Relaxed structures from a DFT study of the intrinsic stacking fault on (111) in a random fcc Al0.917Ga0.083 alloy

They can include metastable forms and reference structures, such as a clean host or a free molecule. Learned potentials proposed many of the starting structures, and made any amorphous part.

The alloy (Al66Ga6), relaxed in r2SCAN:
72
Lattice="8.4879 -4.9005 0 0 9.801 0 -1.4147 0.8167 13.9254" pbc="T T T"
Al 2.827 1.64 1.147
Al 5.654 -3.262 1.151
Ga 4.23 -0.812 1.179
Al 7.069 -0.816 1.161
Al 0 1.632 1.158
Al 5.666 1.643 1.158
Al 1.412 4.082 1.154
Al 4.244 4.099 1.157
Al 7.074 4.089 1.158
Al -0.009 6.528 1.156
Al 2.821 6.527 1.157
Al 1.404 8.982 1.163
Al 7.072 -2.45 3.481
Al 2.815 0.009 3.495
Al 5.67 0.003 3.487
Al 1.407 2.444 3.473
Al 4.25 2.439 3.468
Al 7.078 2.447 3.482
Al 0.009 4.898 3.484
Al 2.827 4.893 3.478
Al 5.655 4.888 3.483
Ga 4.242 7.34 3.538
Al 1.409 7.356 3.481
Al -0.013 9.8 3.484
Al 7.064 -4.078 5.79
Al 5.668 -1.628 5.814
Al 1.4 0.807 5.789
Al 4.247 0.796 5.782
Al 7.085 0.814 5.785
Al 0 3.268 5.785
Ga 2.838 3.251 5.786
Al 5.666 3.267 5.78
Al 1.417 5.726 5.79
Al 4.247 5.715 5.811
Al -0.008 8.167 5.793
Al 2.816 8.169 5.81
Al 5.662 -3.268 8.115
Al 4.243 -0.83 8.109
Al 7.089 -0.826 8.11
Al 0 1.632 8.097
Al 2.828 1.621 8.1
Ga 5.66 1.635 8.101
Al 1.416 4.09 8.104
Al 4.242 4.09 8.119
Al 7.076 4.092 8.108
Al 0.009 6.538 8.11
Al 2.829 6.533 8.113
Al 1.411 8.985 8.109
Al 4.246 -2.452 10.419
Al 7.071 -2.453 10.419
Al 2.834 -0.012 10.405
Al 5.668 -0.007 10.408
Ga 1.418 2.447 10.405
Al 4.25 2.462 10.41
Al 7.078 2.454 10.427
Al -0.003 4.909 10.416
Al 2.831 4.91 10.42
Al 5.662 4.901 10.419
Al 1.416 7.35 10.417
Al -0.002 9.794 10.416
Al 7.079 -4.076 12.742
Al 5.656 -1.629 12.745
Al 1.408 0.814 12.745
Ga 4.245 0.833 12.7
Al 7.078 0.819 12.748
Al -0.006 3.272 12.746
Al 5.669 3.284 12.747
Al 1.414 5.71 12.738
Al 4.249 5.718 12.743
Al 0.008 8.169 12.747
Al 2.825 8.162 12.743
Al 2.829 3.277 12.752

The alloy (Al66Ga6), relaxed in r2SCAN:
72
Lattice="8.4879 -4.9005 0 0 9.801 0 0 -1.6335 13.9225" pbc="T T T"
Al 7.085 -4.094 1.134
Ga 5.657 -1.658 1.138
Al 2.823 -1.637 1.135
Al 1.417 0.821 1.139
Al 4.245 0.818 1.143
Al 7.069 0.817 1.133
Al 0.003 3.268 1.134
Al 2.83 3.273 1.145
Al 5.66 3.261 1.131
Al 8.485 3.27 1.14
Al 1.41 5.72 1.137
Al 4.234 5.707 1.132
Al 7.093 -2.454 3.48
Al 4.23 -2.447 3.486
Al 0.011 -0.003 3.476
Al 2.835 -0.008 3.469
Al 5.663 -0.006 3.468
Al 8.486 -0.009 3.47
Al 1.432 2.442 3.479
Al 4.248 2.446 3.477
Al 7.066 2.443 3.477
Al 2.818 4.904 3.475
Ga 5.659 4.913 3.49
Al 1.403 7.345 3.475
Al 7.086 -4.081 5.816
Al 5.661 -1.655 5.785
Al 2.815 -1.647 5.801
Al 1.422 0.814 5.8
Ga 4.257 0.801 5.823
Al 7.081 0.818 5.794
Al 0.018 3.262 5.795
Al 2.839 3.272 5.801
Al 5.663 3.272 5.811
Al 8.481 3.271 5.799
Al 1.405 5.715 5.802
Al 4.234 5.717 5.814
Al 5.659 -3.279 8.106
Al 1.415 -0.818 8.101
Al 4.24 -0.829 8.111
Ga 7.071 -0.817 8.095
Al 0.013 1.625 8.109
Al 2.829 1.641 8.115
Al 5.654 1.645 8.121
Al 1.42 4.088 8.108
Al 4.242 4.083 8.113
Al 7.075 4.083 8.114
Al 0 6.543 8.109
Al 2.824 6.534 8.11
Al 8.486 -4.902 10.426
Al 4.245 -2.461 10.407
Al 7.077 -2.455 10.414
Ga 2.833 0.002 10.438
Al 5.661 0.017 10.416
Al 8.484 0.004 10.431
Al 1.406 2.463 10.428
Al 4.243 2.468 10.432
Al 7.074 2.456 10.427
Al 2.824 4.904 10.425
Al 5.66 4.903 10.424
Al 1.412 7.345 10.428
Al 7.075 -4.084 12.725
Al 2.825 -1.641 12.745
Ga 5.647 -1.608 12.685
Al 8.48 -1.63 12.737
Al 1.409 0.822 12.743
Al 4.243 0.839 12.742
Al 7.08 0.836 12.733
Al 2.819 3.268 12.731
Al 5.662 3.278 12.74
Al 1.41 5.715 12.734
Al 4.235 5.709 12.726
Al 0.01 8.174 12.731

The alloy (Al66Ga6), relaxed in r2SCAN:
72
Lattice="8.4879 -4.9005 0 0 9.801 0 1.4147 0.8167 13.9262" pbc="T T T"
Ga 5.656 -1.636 1.105
Al 8.481 -1.635 1.128
Al 1.415 0.815 1.13
Al 4.234 0.828 1.132
Al 7.079 0.83 1.131
Al 2.815 3.267 1.127
Al 5.659 3.27 1.131
Al 8.498 3.267 1.123
Al 1.411 5.715 1.126
Al 4.232 5.702 1.116
Al 7.08 5.704 1.118
Al 2.832 8.163 1.129
Al 5.658 1.62 3.445
Al 1.409 4.085 3.45
Al 4.235 4.068 3.445
Al 7.085 4.07 3.446
Al 2.826 6.531 3.449
Al 1.422 8.987 3.45
Al 8.491 -3.266 3.451
Al 4.244 -0.821 3.461
Al 7.071 -0.821 3.46
Al 2.83 1.634 3.456
Al 8.488 1.635 3.457
Ga 5.657 6.5 3.467
Al 5.656 -1.635 5.798
Al 8.487 -1.632 5.793
Al 1.419 0.817 5.792
Al 4.243 0.81 5.792
Al 7.075 0.808 5.786
Al 2.826 3.268 5.787
Ga 5.674 3.269 5.8
Al 8.503 3.272 5.784
Al 1.417 5.712 5.786
Al 4.236 5.717 5.805
Al 7.089 5.722 5.804
Al 2.831 8.16 5.793
Al 8.494 -3.266 8.122
Al 4.244 -0.815 8.122
Al 7.074 -0.826 8.117
Al 2.833 1.634 8.106
Al 5.656 1.629 8.12
Ga 8.487 1.64 8.123
Al 1.422 4.077 8.118
Al 4.241 4.092 8.125
Al 7.073 4.098 8.133
Al 2.831 6.54 8.123
Al 5.659 6.536 8.115
Al 1.421 8.994 8.12
Al 7.074 -2.449 10.424
Al 2.83 -0.007 10.427
Al 5.662 -0.008 10.413
Al 8.49 -0.003 10.423
Al 1.414 2.449 10.425
Ga 4.246 2.45 10.438
Al 7.077 2.468 10.428
Al 2.819 4.909 10.428
Al 5.659 4.917 10.432
Al 8.492 4.905 10.428
Al 1.414 7.355 10.443
Al 4.241 7.35 10.426
Al 5.647 -1.646 12.729
Al 8.49 -1.638 12.728
Al 1.423 0.82 12.744
Ga 7.063 0.844 12.722
Al 8.492 3.287 12.748
Al 1.407 5.717 12.749
Al 4.233 5.714 12.743
Al 7.075 5.725 12.742
Al 2.828 8.163 12.745
Al 4.239 0.807 12.755
Al 2.822 3.268 12.753
Al 5.656 3.291 12.756

The alloy (Al66Ga6), relaxed in r2SCAN:
72
Lattice="8.4879 -4.9005 0 0 9.801 0 -1.4147 0.8167 13.9282" pbc="T T T"
Al 2.833 -1.634 1.139
Ga 5.658 -1.633 1.134
Al 1.412 0.814 1.134
Al 4.237 0.83 1.14
Al 7.08 0.827 1.138
Al -0.004 3.265 1.138
Al 2.82 3.268 1.134
Al 5.661 3.267 1.133
Al 1.416 5.715 1.137
Al 4.236 5.706 1.12
Al 7.082 5.7 1.127
Al 0.008 8.166 1.136
Al -0.004 1.629 3.441
Al 2.812 1.63 3.427
Al 5.664 1.621 3.434
Al 1.418 4.083 3.445
Al 4.238 4.077 3.428
Al 7.075 4.062 3.446
Al 0.009 6.529 3.442
Al 2.828 6.539 3.443
Ga 5.658 6.515 3.448
Al 1.408 8.984 3.444
Al 4.235 -0.807 3.455
Al 7.083 -0.814 3.456
Ga 4.232 2.446 5.726
Al 7.071 -2.458 5.781
Al 2.822 0.001 5.769
Al 5.666 -0.014 5.772
Al 7.076 2.439 5.77
Al 1.4 2.452 5.77
Al 0 4.905 5.774
Al 2.829 4.916 5.764
Al 5.655 4.887 5.783
Al 4.242 7.348 5.782
Al 1.416 7.358 5.771
Al -0.007 9.802 5.766
Al 1.41 -0.808 8.109
Al 4.249 -0.815 8.106
Al 7.093 -0.835 8.119
Al 0.001 1.626 8.11
Al 2.83 1.638 8.099
Ga 5.681 1.622 8.141
Al 1.426 4.082 8.103
Al 4.232 4.088 8.112
Al 7.07 4.082 8.112
Al 0.015 6.538 8.11
Al 2.83 6.545 8.114
Al 5.657 6.534 8.111
Al 7.072 -2.456 10.439
Al 4.247 -2.445 10.436
Al 2.832 -0.005 10.419
Al 5.668 -0.009 10.442
Al 4.247 2.468 10.429
Al -0.003 4.906 10.434
Al 2.83 4.919 10.438
Al 5.658 4.904 10.435
Al 1.413 7.355 10.435
Al -0.002 9.791 10.438
Ga 1.419 2.45 10.465
Al 7.078 2.453 10.455
Al 7.08 -4.083 12.743
Al 5.662 -1.637 12.74
Ga 4.233 0.848 12.719
Al 5.665 3.286 12.749
Al 1.406 5.718 12.743
Al 4.247 5.727 12.743
Al 2.823 8.163 12.733
Al 1.411 0.81 12.76
Al 7.072 0.816 12.752
Al -0.008 3.27 12.757
Al 2.827 3.291 12.759
Al 0.001 8.163 12.751

The alloy (Al66Ga6), relaxed in r2SCAN:
72
Lattice="8.4879 -4.9005 0 0 9.801 0 0 -1.6335 13.9251" pbc="T T T"
Al 7.08 -4.095 1.131
Al 2.829 -1.637 1.14
Ga 5.657 -1.634 1.138
Al 8.486 -1.633 1.139
Al 1.412 0.814 1.14
Al 4.235 0.829 1.143
Al 7.081 0.829 1.14
Al 2.823 3.265 1.138
Al 5.662 3.268 1.136
Al 1.418 5.714 1.135
Al 4.239 5.704 1.132
Al 0.008 8.167 1.137
Al 2.82 1.628 3.444
Al 5.666 1.622 3.44
Al 4.242 4.073 3.443
Al 0.009 6.531 3.448
Ga 5.657 -3.283 3.483
Al 8.486 -3.266 3.455
Al 1.408 -0.817 3.453
Al 4.233 -0.808 3.462
Al 7.083 -0.811 3.459
Al 1.423 4.082 3.453
Al 7.075 4.07 3.453
Al 2.827 6.536 3.455
Ga 4.255 2.433 5.746
Al 7.086 2.452 5.749
Al 8.481 -4.894 5.76
Al 4.233 -2.452 5.772
Al 7.079 -2.443 5.777
Al 2.815 -0.011 5.765
Al 5.659 -0.021 5.75
Al 1.413 2.452 5.76
Al 0.013 4.898 5.752
Al 2.836 4.901 5.761
Al 5.663 4.895 5.775
Al 1.408 7.349 5.762
Al 7.075 -4.079 8.089
Al 2.822 -1.641 8.084
Al 5.643 -1.637 8.097
Al 1.417 0.822 8.083
Al 4.235 0.811 8.089
Ga 7.071 0.828 8.06
Al 0.004 3.269 8.086
Al 2.832 3.258 8.097
Al 5.667 3.276 8.097
Al 1.419 5.71 8.088
Al 4.242 5.703 8.085
Al 0.008 8.185 8.091
Al 4.235 -2.462 10.418
Al 7.072 -2.439 10.415
Al 0.001 0.009 10.429
Al 5.666 0.016 10.419
Al 8.481 -0.002 10.433
Al 1.412 2.451 10.43
Al 4.258 2.458 10.424
Al 7.078 2.464 10.434
Al 2.825 4.894 10.429
Al 5.661 4.915 10.429
Al 1.406 7.335 10.425
Ga 2.834 -0.009 10.453
Al 7.075 -4.082 12.745
Ga 5.646 -1.601 12.742
Al 4.235 5.708 12.744
Al 2.823 -1.644 12.766
Al 8.486 -1.634 12.755
Al 1.409 0.819 12.765
Al 4.243 0.841 12.767
Al 7.083 0.839 12.751
Al 2.824 3.261 12.753
Al 5.663 3.28 12.756
Al 1.414 5.709 12.757
Al 0.009 8.172 12.753

The alloy (Al66Ga6), relaxed in r2SCAN:
72
Lattice="8.4879 -4.9005 0 0 9.801 0 1.4147 0.8167 13.9276" pbc="T T T"
Al 8.488 -1.632 1.146
Al 1.414 0.817 1.142
Al 2.824 3.268 1.143
Al 5.658 3.267 1.139
Al 8.498 3.267 1.147
Al 1.419 5.72 1.145
Al 4.239 5.706 1.139
Al 7.08 5.706 1.141
Al 2.834 8.169 1.145
Ga 5.661 -1.633 1.173
Al 4.24 0.83 1.153
Al 7.086 0.83 1.151
Al 2.821 1.629 3.445
Al 5.667 1.623 3.443
Al 4.243 4.072 3.447
Al 8.49 -3.265 3.453
Al 4.234 -0.808 3.469
Al 7.091 -0.811 3.465
Al 8.499 1.633 3.451
Al 1.426 4.084 3.452
Al 7.074 4.067 3.451
Al 2.831 6.54 3.452
Ga 5.66 6.517 3.483
Al 1.41 8.986 3.453
Al 7.081 -2.448 5.786
Al 2.814 -0.01 5.77
Al 5.66 -0.021 5.758
Al 8.502 -0.003 5.759
Ga 4.251 2.434 5.772
Al 7.081 2.449 5.757
Al 1.412 2.45 5.768
Al 2.835 4.908 5.767
Al 5.659 4.895 5.786
Al 8.479 4.904 5.766
Al 1.41 7.352 5.772
Al 4.234 7.352 5.787
Al 5.657 -1.648 8.081
Al 8.493 -1.641 8.079
Al 1.409 0.817 8.069
Al 4.237 0.806 8.077
Ga 7.071 0.816 8.051
Al 2.822 3.276 8.079
Al 5.651 3.27 8.094
Al 8.489 3.276 8.075
Al 1.421 5.725 8.076
Al 4.241 5.715 8.085
Al 7.072 5.711 8.083
Al 2.827 8.171 8.085
Al 8.477 -3.278 10.402
Al 4.261 -0.814 10.407
Al 7.073 -0.819 10.404
Ga 2.813 1.642 10.398
Al 5.655 1.633 10.406
Al 8.49 1.639 10.399
Al 1.397 4.105 10.405
Al 4.231 4.094 10.413
Al 7.071 4.07 10.408
Al 2.832 6.542 10.407
Al 5.657 6.525 10.405
Al 1.413 8.983 10.407
Al 5.664 -1.638 12.74
Al 8.496 -1.643 12.737
Al 1.417 0.816 12.75
Ga 7.082 0.83 12.744
Al 5.644 3.278 12.743
Al 8.492 3.281 12.747
Al 1.418 5.725 12.749
Al 4.237 5.725 12.746
Al 7.07 5.722 12.744
Al 2.833 8.178 12.743
Al 4.248 0.817 12.756
Al 2.825 3.272 12.753

The alloy (Al66Ga6), relaxed in r2SCAN:
72
Lattice="8.4865 -4.8997 0 0 9.7994 0 -1.4144 0.8166 13.9202" pbc="T T T"
Ga 1.436 -0.827 1.157
Al 4.257 -0.813 1.163
Al 7.066 -0.815 1.15
Al -0.001 1.633 1.152
Al 2.835 1.637 1.16
Al 5.658 1.639 1.158
Al 1.41 4.083 1.156
Al 4.242 4.087 1.155
Al 7.074 4.087 1.162
Al -0.002 6.531 1.161
Al 2.832 6.518 1.161
Al 5.662 6.529 1.164
Al 7.054 -2.438 3.475
Ga -0.016 0.023 3.533
Al 2.84 0.004 3.491
Al 5.662 0.01 3.486
Al 1.423 2.449 3.472
Al 4.248 2.452 3.483
Al 7.073 2.458 3.48
Al -0.001 4.907 3.474
Al 2.818 4.894 3.486
Al 5.638 4.904 3.484
Al 1.413 7.348 3.492
Al 4.232 7.353 3.477
Al 5.643 -1.624 5.785
Al 1.423 0.81 5.809
Al 4.243 0.823 5.792
Al 7.066 0.83 5.789
Ga -0.003 3.264 5.779
Al 2.835 3.266 5.789
Al 5.656 3.272 5.786
Al 1.417 5.717 5.791
Al 4.238 5.719 5.79
Al 7.056 5.723 5.801
Al 0.002 8.161 5.803
Al 2.826 8.167 5.793
Al 5.649 -3.257 8.095
Al 1.425 -0.823 8.11
Al 4.244 -0.815 8.104
Al 7.066 -0.813 8.101
Al 0.012 1.631 8.105
Al 2.831 1.638 8.107
Al 5.652 1.63 8.108
Al 1.415 4.082 8.115
Al 4.235 4.088 8.108
Ga 7.074 4.084 8.121
Al 0.001 6.517 8.107
Al 2.828 6.531 8.103
Ga 7.079 -2.469 10.393
Al 2.834 0.009 10.402
Al 5.649 -0.006 10.415
Al 7.068 2.432 10.421
Al 1.433 2.456 10.415
Al 4.25 2.457 10.414
Al -0.002 4.892 10.416
Al 2.829 4.907 10.418
Al 5.652 4.893 10.422
Al 1.406 7.34 10.4
Al 4.237 7.348 10.405
Al 0.017 9.787 10.431
Ga 2.818 -1.627 12.725
Al 5.659 -1.639 12.738
Al 1.418 0.83 12.729
Al 4.246 0.828 12.74
Al 7.071 0.798 12.736
Al 0.004 3.257 12.746
Al 2.839 3.273 12.741
Al 5.666 3.263 12.746
Al 1.411 5.706 12.739
Al 4.253 5.719 12.738
Al 7.075 5.71 12.748
Al -0.006 8.147 12.736

The alloy (Al66Ga6), relaxed in r2SCAN:
72
Lattice="8.4865 -4.8997 0 0 9.7994 0 0 -1.6332 13.923" pbc="T T T"
Al 7.059 -4.075 1.136
Ga 2.832 -1.619 1.114
Al 5.668 -1.63 1.136
Al 1.41 0.822 1.145
Al 4.25 0.825 1.13
Al 7.081 0.821 1.137
Al 0.003 3.268 1.139
Al 2.831 3.266 1.134
Al 5.653 3.269 1.135
Al 8.475 3.265 1.135
Al 1.416 5.721 1.131
Al 4.241 5.723 1.142
Al 8.478 -4.894 3.466
Al 7.079 -2.453 3.479
Al 4.25 -2.449 3.474
Al 2.834 0.004 3.473
Al 5.653 -0.006 3.471
Al 8.482 -0.003 3.47
Al 4.234 2.448 3.475
Al 7.052 2.449 3.471
Al 1.414 2.458 3.471
Al 2.826 4.904 3.473
Al 5.654 4.896 3.474
Ga 1.4 7.357 3.518
Al 7.063 -4.079 5.797
Al 2.837 -1.643 5.813
Al 5.658 -1.634 5.801
Al 8.481 -1.626 5.801
Ga 1.416 0.812 5.812
Al 4.25 0.815 5.801
Al 7.067 0.814 5.791
Al 2.832 3.267 5.799
Al 5.656 3.264 5.798
Al 8.473 3.267 5.807
Al 1.416 5.705 5.809
Al 4.244 5.714 5.798
Al 5.659 -3.267 8.104
Al 8.481 -3.264 8.113
Al 1.425 -0.822 8.117
Al 4.244 -0.813 8.107
Al 7.064 -0.822 8.107
Al 2.83 1.632 8.12
Al 5.649 1.635 8.109
Ga 8.484 1.632 8.116
Al 1.414 4.065 8.107
Al 4.242 4.079 8.102
Al 7.068 4.088 8.097
Al 2.84 6.527 8.108
Al 4.248 -2.438 10.407
Al 7.064 -2.448 10.426
Ga 0.009 -0.015 10.431
Al 2.844 0.007 10.427
Al 5.662 0.007 10.423
Al 8.483 -0.011 10.431
Al 7.069 2.444 10.436
Al 1.414 2.451 10.432
Al 4.243 2.46 10.427
Al 2.82 4.894 10.402
Al 5.658 4.896 10.405
Al 1.431 7.337 10.435
Al 7.08 -4.084 12.738
Al 2.828 -1.616 12.721
Al 5.656 -1.625 12.735
Al 8.484 -1.642 12.732
Al 1.424 0.82 12.743
Al 4.25 0.827 12.732
Al 7.073 0.811 12.734
Al 2.83 3.268 12.735
Al 5.671 3.263 12.733
Al 1.406 5.708 12.729
Ga 4.254 5.712 12.678
Al 0.007 8.155 12.748

The alloy (Al66Ga6), relaxed in r2SCAN:
72
Lattice="8.4865 -4.8997 0 0 9.7994 0 1.4144 0.8166 13.9252" pbc="T T T"
Al 5.67 -1.634 1.132
Al 8.488 -1.628 1.128
Al 1.405 0.827 1.118
Al 4.24 0.813 1.126
Al 7.067 0.814 1.126
Al 2.829 3.267 1.129
Al 5.653 3.258 1.124
Al 8.468 3.262 1.12
Al 1.413 5.717 1.124
Al 4.25 5.705 1.13
Al 7.073 5.717 1.132
Ga 2.827 8.164 1.098
Al 2.826 1.63 3.442
Al 8.478 1.634 3.449
Al 1.413 4.089 3.445
Al 4.243 4.081 3.448
Al 8.484 -3.248 3.455
Al 4.245 -0.824 3.458
Al 7.069 -0.807 3.452
Al 5.647 1.635 3.455
Al 7.058 4.087 3.451
Al 2.833 6.521 3.461
Al 5.655 6.538 3.454
Ga 1.399 8.981 3.454
Al 5.667 -1.637 5.792
Al 8.484 -1.617 5.785
Al 1.417 0.82 5.792
Al 4.233 0.803 5.791
Al 7.064 0.819 5.79
Ga 2.83 3.284 5.8
Al 5.66 3.267 5.79
Al 8.48 3.268 5.799
Al 1.405 5.742 5.792
Al 4.258 5.72 5.795
Al 7.085 5.711 5.79
Al 2.831 8.165 5.794
Al 8.487 -3.258 8.104
Al 4.257 -0.822 8.116
Al 7.076 -0.815 8.113
Al 2.842 1.634 8.12
Al 5.656 1.636 8.112
Al 8.476 1.631 8.121
Al 1.41 4.094 8.119
Al 4.246 4.088 8.128
Al 7.064 4.087 8.122
Al 2.832 6.525 8.118
Al 5.663 6.53 8.114
Ga 1.416 8.984 8.147
Al 7.076 -2.453 10.411
Al 2.846 -0.011 10.439
Al 5.662 0.009 10.41
Al 8.478 -0.001 10.43
Ga 1.425 2.436 10.425
Al 4.259 2.458 10.427
Al 7.074 2.454 10.425
Al 2.83 4.902 10.429
Al 5.659 4.909 10.431
Al 8.484 4.892 10.44
Al 1.41 7.335 10.438
Al 4.237 7.345 10.41
Ga 5.671 -1.643 12.714
Al 8.497 -1.638 12.75
Al 4.241 0.829 12.727
Al 7.066 0.818 12.744
Al 5.658 3.272 12.743
Al 8.482 3.256 12.745
Al 1.408 5.707 12.744
Al 4.241 5.715 12.744
Al 7.086 5.708 12.745
Al 2.815 8.154 12.731
Al 1.42 0.804 12.753
Al 2.837 3.271 12.752

The alloy (Al66Ga6), relaxed in r2SCAN:
72
Lattice="8.4865 -4.8997 0 0 9.7994 0 -1.4144 0.8166 13.9228" pbc="T T T"
Ga 2.83 -1.632 1.135
Al 5.671 -1.635 1.141
Al 1.408 0.83 1.13
Al 4.247 0.815 1.133
Al 7.074 0.812 1.138
Al 0.005 3.271 1.135
Al 2.832 3.268 1.133
Al 5.654 3.259 1.136
Al 1.415 5.719 1.134
Al 4.249 5.705 1.142
Al 7.069 5.714 1.137
Al -0.014 8.166 1.133
Al 7.08 -0.815 3.445
Al -0.021 1.646 3.431
Al 2.841 1.634 3.432
Al 5.665 1.629 3.441
Al 1.415 4.089 3.433
Al 4.235 4.077 3.444
Al 7.048 4.086 3.447
Al 0.002 6.535 3.443
Al 5.644 6.535 3.442
Ga 1.392 -0.789 3.455
Al 4.256 -0.813 3.453
Al 2.826 6.532 3.452
Ga 1.419 2.441 5.745
Al 7.058 -2.458 5.773
Al 2.844 0.002 5.779
Al 5.665 0 5.768
Al 4.261 2.449 5.773
Al 7.077 2.455 5.764
Al 0.001 4.902 5.767
Al 2.821 4.904 5.768
Al 5.644 4.903 5.763
Al 1.405 7.356 5.782
Al 4.23 7.355 5.768
Al -0.017 9.801 5.778
Al 1.425 -0.806 8.1
Al 4.257 -0.822 8.111
Al 7.078 -0.824 8.099
Al 0.01 1.638 8.108
Al 2.839 1.636 8.113
Al 5.662 1.626 8.109
Al 1.408 4.084 8.114
Al 4.224 4.085 8.106
Ga 7.064 4.09 8.137
Al -0.004 6.531 8.11
Al 2.824 6.534 8.108
Al 5.646 6.531 8.1
Al 0.018 -0.011 10.446
Al 2.836 0.009 10.424
Al 5.653 -0.006 10.435
Al 7.067 2.437 10.445
Al 1.431 2.457 10.432
Al 4.248 2.455 10.434
Al -0.001 4.902 10.436
Al 2.826 4.909 10.437
Al 5.65 4.89 10.448
Al 1.405 7.348 10.42
Al 4.246 7.343 10.421
Ga 7.081 -2.468 10.45
Ga 2.844 -1.64 12.713
Al 1.412 0.83 12.734
Al 4.243 0.82 12.741
Al 7.07 0.808 12.743
Al 2.833 3.272 12.743
Al 5.655 3.257 12.748
Al 1.415 5.718 12.741
Al 4.254 5.708 12.743
Al -0.01 8.16 12.738
Al 5.667 -1.637 12.753
Al 0.009 3.272 12.752
Al 7.078 5.704 12.756

The alloy (Al66Ga6), relaxed in r2SCAN:
72
Lattice="8.4865 -4.8997 0 0 9.7994 0 0 -1.6332 13.9258" pbc="T T T"
Al 7.071 -4.085 1.137
Ga 2.829 -1.632 1.136
Al 1.407 0.829 1.131
Al 4.242 0.813 1.132
Al 7.073 0.814 1.133
Al 0.004 3.275 1.136
Al 2.832 3.268 1.137
Al 5.655 3.258 1.135
Al 8.474 3.266 1.132
Al 1.418 5.719 1.133
Al 4.254 5.7 1.144
Al 5.671 -1.632 1.151
Al 8.466 -3.253 3.439
Al 2.837 1.633 3.439
Al 5.661 1.63 3.447
Al 1.416 4.092 3.441
Al 7.053 4.087 3.449
Al 0.001 6.534 3.447
Al 5.648 -3.265 3.455
Ga 1.393 -0.792 3.479
Al 4.25 -0.813 3.465
Al 7.076 -0.809 3.456
Al 4.239 4.077 3.455
Al 2.831 6.528 3.458
Ga 1.413 2.446 5.733
Al 7.067 2.447 5.742
Al 8.469 -4.893 5.769
Al 4.237 -2.45 5.762
Al 7.056 -2.442 5.759
Al 2.831 -0.005 5.779
Al 5.655 0.004 5.762
Al 8.483 0.006 5.763
Al 4.253 2.447 5.76
Al 2.835 4.898 5.759
Al 5.655 4.902 5.763
Al 1.418 7.337 5.756
Al 7.075 -4.071 8.085
Al 2.825 -1.637 8.091
Al 5.648 -1.629 8.084
Al 8.482 -1.643 8.095
Al 1.41 0.819 8.099
Al 4.238 0.825 8.089
Al 7.061 0.805 8.087
Ga 8.485 3.242 8.057
Al 2.835 3.262 8.088
Al 5.661 3.268 8.086
Al 1.42 5.69 8.079
Al 4.244 5.718 8.086
Al 4.246 -2.45 10.415
Al 7.059 -2.442 10.432
Al 2.832 0.006 10.428
Al 5.651 0.003 10.426
Al 8.482 0.002 10.423
Al 7.08 2.442 10.427
Al 1.42 2.464 10.427
Al 4.246 2.457 10.431
Al 2.836 4.898 10.416
Al 5.671 4.896 10.414
Al 1.423 7.336 10.425
Ga 0.009 0.009 10.471
Al 2.825 -1.62 12.742
Al 1.407 5.709 12.741
Ga 4.26 5.708 12.748
Al 7.081 -4.081 12.768
Al 5.654 -1.63 12.753
Al 8.485 -1.637 12.751
Al 1.426 0.83 12.77
Al 4.247 0.823 12.752
Al 7.072 0.806 12.754
Al 2.834 3.268 12.755
Al 5.676 3.254 12.75
Al 0.008 8.155 12.762

The alloy (Al66Ga6), relaxed in r2SCAN:
72
Lattice="8.4865 -4.8997 0 0 9.7994 0 1.4144 0.8166 13.9238" pbc="T T T"
Al 8.494 -1.621 1.145
Al 1.41 0.831 1.14
Al 4.246 0.812 1.143
Al 7.076 0.819 1.146
Al 2.83 3.266 1.142
Al 5.653 3.257 1.149
Al 8.472 3.268 1.141
Al 1.419 5.721 1.144
Al 7.07 5.717 1.141
Al 5.677 -1.631 1.156
Al 4.251 5.704 1.154
Ga 2.832 8.167 1.167
Al 8.468 -3.252 3.442
Al 2.839 1.633 3.443
Al 8.491 1.64 3.449
Al 1.417 4.09 3.445
Al 7.053 4.089 3.45
Al 4.26 -0.813 3.469
Al 7.08 -0.808 3.455
Al 5.662 1.632 3.453
Al 4.236 4.077 3.454
Al 2.832 6.529 3.469
Al 5.65 6.535 3.455
Ga 1.396 9.006 3.476
Al 7.057 -2.442 5.765
Al 2.834 -0.006 5.784
Al 5.659 0.002 5.772
Al 8.484 0.013 5.77
Ga 1.414 2.448 5.759
Al 4.249 2.446 5.771
Al 7.069 2.452 5.755
Al 2.83 4.9 5.772
Al 5.652 4.898 5.769
Al 8.469 4.906 5.77
Al 1.415 7.346 5.774
Al 4.241 7.35 5.773
Al 5.656 -1.633 8.082
Al 8.481 -1.627 8.072
Al 1.419 0.817 8.077
Al 4.242 0.817 8.075
Al 7.066 0.818 8.074
Al 2.826 3.264 8.091
Al 5.646 3.266 8.077
Ga 8.481 3.27 8.074
Al 1.416 5.707 8.079
Al 4.239 5.712 8.075
Al 7.06 5.724 8.064
Al 2.837 8.161 8.08
Ga 8.477 -3.279 10.397
Al 4.246 -0.815 10.398
Al 7.076 -0.81 10.392
Al 2.835 1.631 10.405
Al 5.663 1.628 10.403
Al 8.49 1.629 10.411
Al 1.415 4.086 10.41
Al 4.241 4.08 10.405
Al 7.06 4.072 10.412
Al 2.828 6.534 10.404
Al 5.646 6.522 10.392
Al 1.421 8.977 10.41
Ga 5.687 -1.649 12.73
Al 4.247 0.814 12.735
Al 7.076 0.818 12.747
Al 2.828 3.266 12.74
Al 5.652 3.262 12.746
Al 8.485 3.267 12.74
Al 1.416 5.722 12.746
Al 4.241 5.714 12.745
Al 2.834 8.166 12.737
Al 8.505 -1.634 12.751
Al 1.427 0.81 12.751
Al 7.078 5.699 12.751
